Relaxed structures: Pnma GeS(001) on F-43m TiCoSb(110)

2 cells of GeS(001) on 3 of TiCoSb(110), with [010] along [1-1-2]; the film is strained by −0.7% and −3.8% in the plane and +1.8% along its normal. The learned potential PET-MAD placed the film on the substrate, for up to three pairs of terminations. DFT then relaxed up to 6 Å on each side of the interface, with the rest of the substrate held and the rest of the film rigid, and the same atoms of each slab alone.

The interface (33 Co, 40 Ge, 40 S, 33 Sb and 33 Ti atoms), relaxed in r2SCAN+rVV10:
179
Lattice="4.1292 5.8395 0 -8.2583 5.8395 0 0 0 60.48" pbc="T T F"
Sb -0.004 2.806 7.561
Sb -4.133 8.646 7.561
Sb -0.004 8.646 7.561
Co -2.069 4.296 7.907
Co 2.061 4.296 7.907
Ti -4.13 5.751 7.874
Ti -0.001 5.751 7.874
Co -2.069 10.136 7.907
Ti -4.13 11.59 7.874
Ti -2.063 2.92 9.719
Ti -6.192 8.759 9.719
Ti -2.063 8.759 9.719
Co -0.003 1.406 9.788
Sb -6.196 5.836 9.835
Sb -2.067 5.836 9.835
Sb 2.063 5.836 9.835
Co -4.132 7.245 9.788
Co -0.003 7.245 9.788
Sb -0.002 2.91 11.826
Sb -4.131 8.75 11.826
Sb -0.002 8.75 11.826
Co -2.066 4.369 11.877
Co 2.063 4.369 11.877
Ti -4.128 5.83 11.865
Ti 0.001 5.83 11.865
Co -2.066 10.209 11.877
Ti -4.128 11.67 11.865
Co 0 1.46 13.901
Ti -2.065 2.92 13.901
Ti 2.065 2.92 13.901
Sb -6.194 5.84 13.901
Sb -2.065 5.84 13.901
Sb 2.065 5.84 13.901
Co -4.129 7.299 13.901
Co 0 7.299 13.901
Ti -2.065 8.759 13.901
Ti 0 0 15.966
Sb -4.129 2.92 15.966
Sb 0 2.92 15.966
Co -6.194 4.38 15.966
Co -2.065 4.38 15.966
Co 2.065 4.38 15.966
Ti -4.129 5.84 15.966
Ti 0 5.84 15.966
Sb -4.129 8.759 15.966
Co 0 1.46 18.03
Ti -2.065 2.92 18.03
Ti 2.065 2.92 18.03
Sb -6.194 5.84 18.03
Sb -2.065 5.84 18.03
Sb 2.065 5.84 18.03
Co -4.129 7.299 18.03
Co 0 7.299 18.03
Ti -2.065 8.759 18.03
Ti 0 0 20.095
Sb -4.129 2.92 20.095
Sb 0 2.92 20.095
Co -6.194 4.38 20.095
Co -2.065 4.38 20.095
Co 2.065 4.38 20.095
Ti -4.129 5.84 20.095
Ti 0 5.84 20.095
Sb -4.129 8.759 20.095
Co 0 1.46 22.16
Ti -2.065 2.92 22.16
Ti 2.065 2.92 22.16
Sb -6.194 5.84 22.16
Sb -2.065 5.84 22.16
Sb 2.065 5.84 22.16
Co -4.129 7.299 22.16
Co 0 7.299 22.16
Ti -2.065 8.759 22.16
Sb -4.114 2.926 24.235
Sb -0.008 2.925 24.201
Co -2.063 4.399 24.214
Co 2.063 4.371 24.183
Ti -8.228 5.84 24.218
Ti -4.135 5.844 24.237
Ti -0.015 5.847 24.202
Co -6.177 4.389 24.261
Sb -4.121 8.755 24.25
Sb 2.059 5.883 26.171
Co 0.008 1.456 26.262
Ti -2.006 2.938 26.315
Ti 1.999 2.933 26.263
Sb -2.065 5.846 26.271
Co -0.02 7.32 26.315
Ti -2.025 8.76 26.326
Sb -6.162 5.855 26.363
Co -4.085 7.316 26.381
Co 2.019 4.433 28.132
Co -1.996 4.367 28.237
Sb -4.192 8.955 28.227
Ti -0.138 0.138 28.338
Ti 0.048 5.779 28.294
Sb -4.06 2.962 28.375
Sb 0.059 2.871 28.459
Co -6.199 4.505 28.527
Ti -3.964 5.922 28.531
S 2.085 5.901 29.796
S -1.879 5.64 30.024
Ge -6.389 6.101 30.261
S -4.534 7.515 30.333
Ge -1.881 9.051 30.458
Ge -0.174 7.187 30.849
Ge -0.086 1.285 31.807
Ge 1.615 4.223 32.111
S -5.307 4.796 32.053
Ge -2.95 5.318 32.602
S 3.542 5.175 33.155
S -2.316 3.033 33.315
S -0.041 5.585 33.499
S 1.372 2.247 33.568
Ge -2.848 9.564 34.095
Ge -4.942 6.882 34.219
Ge 1.235 7.033 34.917
Ge -0.827 3.873 35.032
S -6.234 5.45 35.633
S -2.701 5.263 35.812
S -0.692 8.174 35.777
S -4.222 8.463 35.854
Ge 0.088 1.059 36.355
Ge 2.152 3.979 36.355
Ge -4.042 3.982 37.394
Ge -1.977 6.902 37.394
S 1.392 2.333 37.952
S -2.125 2.627 38.048
S 3.457 5.253 37.952
S -0.06 5.547 38.048
Ge -4.949 6.816 38.599
Ge -2.885 9.735 38.599
Ge -0.819 3.896 39.651
Ge 1.245 6.816 39.651
S -6.25 5.544 40.188
S -4.185 8.463 40.188
S -2.734 5.253 40.302
S -0.669 8.173 40.302
Ge 0.088 1.059 40.843
Ge 2.152 3.979 40.843
Ge -4.042 3.982 41.882
Ge -1.977 6.902 41.882
S 1.392 2.333 42.44
S 3.457 5.253 42.44
S -2.125 2.627 42.535
S -0.06 5.547 42.535
Ge -4.949 6.816 43.087
Ge -2.885 9.735 43.087
Ge -0.819 3.896 44.138
Ge 1.245 6.816 44.138
S -6.25 5.544 44.676
S -4.185 8.463 44.676
S -2.734 5.253 44.789
S -0.669 8.173 44.789
Ge 0.088 1.059 45.33
Ge 2.152 3.979 45.33
Ge -4.042 3.982 46.369
Ge -1.977 6.902 46.369
S 1.392 2.333 46.927
S 3.457 5.253 46.927
S -2.132 2.636 47.089
S -0.067 5.556 47.089
Ge -4.963 6.83 47.65
Ge -2.899 9.749 47.65
Ge -0.803 3.887 48.672
Ge 1.262 6.806 48.672
S -6.267 5.562 49.235
S -4.203 8.482 49.235
S -2.726 5.247 49.401
S -0.661 8.167 49.401
Ge 0.071 1.081 49.893
Ge 2.136 4.001 49.893
Ge -4.053 3.996 50.97
Ge -1.988 6.916 50.97
S 1.443 2.301 51.467
S -2.067 2.59 51.54
S 3.508 5.221 51.467
S -0.002 5.509 51.54
Ge -0.218 3.475 52.805
Ge 1.847 6.394 52.805

The strained slab of Pnma GeS(001) alone (40 Ge and 40 S atoms), relaxed in r2SCAN+rVV10:
80
Lattice="4.1292 5.8395 0 -8.2583 5.8395 0 0 0 36" pbc="T T F"
Ge -4.304 6.536 6.614
Ge -2.24 9.457 6.613
S -2.614 5.343 7.887
S -6.124 5.634 7.902
S -0.55 8.263 7.887
S -4.059 8.553 7.903
Ge 0.129 1.208 8.448
Ge 2.195 4.129 8.448
Ge -3.981 4.12 9.477
Ge -1.918 7.04 9.477
S 1.44 2.472 10.019
S 3.504 5.392 10.02
S -2.068 2.763 10.128
S -0.004 5.684 10.128
Ge -4.865 6.932 10.72
Ge -2.801 9.852 10.72
Ge -0.776 4.039 11.727
Ge 1.289 6.959 11.727
S -6.196 5.684 12.303
S -4.131 8.603 12.303
S -2.686 5.387 12.433
S -0.621 8.307 12.433
Ge 0.149 1.189 12.993
Ge 2.214 4.109 12.993
Ge -3.981 4.112 14.032
Ge -1.916 7.032 14.032
S 1.453 2.463 14.59
S 3.518 5.382 14.59
S -2.064 2.757 14.686
S 0.001 5.677 14.686
Ge -4.888 6.945 15.237
Ge -2.823 9.865 15.237
Ge -0.758 4.026 16.289
Ge 1.307 6.946 16.289
S -6.189 5.673 16.826
S -4.124 8.593 16.826
S -2.673 5.383 16.94
S -0.608 8.303 16.94
Ge 0.149 1.189 17.481
Ge 2.214 4.109 17.481
Ge -3.981 4.112 18.519
Ge -1.916 7.032 18.519
S 1.453 2.463 19.078
S 3.518 5.382 19.078
S -2.064 2.757 19.173
S 0.001 5.677 19.173
Ge -4.888 6.945 19.724
Ge -2.823 9.865 19.724
Ge -0.758 4.026 20.776
Ge 1.307 6.946 20.776
S -6.189 5.673 21.314
S -4.124 8.593 21.314
S -2.673 5.383 21.427
S -0.608 8.303 21.427
Ge 0.149 1.189 21.968
Ge 2.214 4.109 21.968
Ge -3.981 4.112 23.007
Ge -1.916 7.032 23.007
S 1.453 2.463 23.565
S 3.518 5.382 23.565
S -2.071 2.766 23.727
S -0.006 5.686 23.727
Ge -4.902 6.96 24.288
Ge -2.838 9.879 24.288
Ge -0.742 4.016 25.31
Ge 1.323 6.936 25.31
S -6.206 5.692 25.873
S -4.141 8.611 25.873
S -2.664 5.377 26.038
S -0.6 8.296 26.038
Ge 0.133 1.211 26.531
Ge 2.197 4.131 26.531
Ge -3.991 4.126 27.608
Ge -1.927 7.046 27.608
S 1.504 2.431 28.105
S 3.569 5.351 28.105
S -2.006 2.719 28.178
S 0.059 5.639 28.178
Ge -0.156 3.604 29.443
Ge 1.908 6.524 29.443
